Relaxed surfaces of NiZnSb (F-43m)

Miller indices refer to the conventional cell with roughly a = 5.8 Å. A slab's termination, or an adsorbate's site, needn't be the most stable one. Unless it was free, the lattice is the bulk crystal's, which may come from another functional.

A (111) slab (3 Ni, 3 Sb and 3 Zn atoms), relaxed in RPBE with the first 3 atoms held:
9
Lattice="4.2539 0 0 -2.1269 3.684 0 0 0 22.9632" pbc="T T F"
Zn 0 2.456 10.613
Ni 2.127 1.228 11.482
Sb 0 0 12.35
Zn 0 0 7.347
Ni 0 2.456 8.054
Sb 2.127 1.228 8.808
Zn 2.127 1.228 14.176
Ni 0 0 14.945
Sb 0 2.456 15.774

A (111) slab with CO added as an adsorbate (1 C, 9 Ni, 1 O, 9 Sb and 9 Zn atoms), relaxed in RPBE with the first 18 atoms held:
29
Lattice="0 7.3679 0 -6.3808 3.684 0 0 0 22.9632" pbc="T T F"
Sb -4.254 2.456 5.939
Sb 0 2.456 5.939
Sb -2.127 6.14 5.939
Ni 0 0 6.768
Ni -2.127 3.684 6.768
Ni -4.254 7.368 6.768
Zn -2.127 1.228 7.537
Zn -4.254 4.912 7.537
Zn 0 4.912 7.537
Sb 0 0 9.363
Sb -2.127 3.684 9.363
Sb -4.254 7.368 9.363
Ni -2.127 1.228 10.232
Ni -4.254 4.912 10.232
Ni 0 4.912 10.232
Zn -4.254 2.456 11.1
Zn 0 2.456 11.1
Zn -2.127 6.14 11.1
Sb -2.084 1.253 12.876
Sb -4.297 4.937 12.876
Sb 0 4.862 12.876
Ni -4.254 2.456 13.619
Ni -2.127 6.14 13.619
Ni 0 2.456 14.105
Zn -2.2 3.726 14.348
Zn 0 7.284 14.348
Zn -4.181 7.41 14.348
C 0 2.455 15.879
O 0 2.454 17.045

A (111) slab (9 Ni, 9 Sb and 9 Zn atoms), relaxed in RPBE with the first 18 atoms held:
27
Lattice="0 7.3679 0 -6.3808 3.684 0 0 0 22.9632" pbc="T T F"
Sb -4.254 2.456 5.939
Sb 0 2.456 5.939
Sb -2.127 6.14 5.939
Ni 0 0 6.768
Ni -2.127 3.684 6.768
Ni -4.254 7.368 6.768
Zn -2.127 1.228 7.537
Zn -4.254 4.912 7.537
Zn 0 4.912 7.537
Sb 0 0 9.363
Sb -2.127 3.684 9.363
Sb -4.254 7.368 9.363
Ni -2.127 1.228 10.232
Ni -4.254 4.912 10.232
Ni 0 4.912 10.232
Zn -4.254 2.456 11.1
Zn 0 2.456 11.1
Zn -2.127 6.14 11.1
Sb -2.126 1.228 12.903
Sb -4.254 4.912 12.903
Sb 0 4.911 12.903
Ni -4.254 2.456 13.656
Ni 0 2.456 13.658
Ni -2.127 6.14 13.656
Zn 0 -0.001 14.347
Zn -2.127 3.684 14.347
Zn -4.253 7.368 14.347
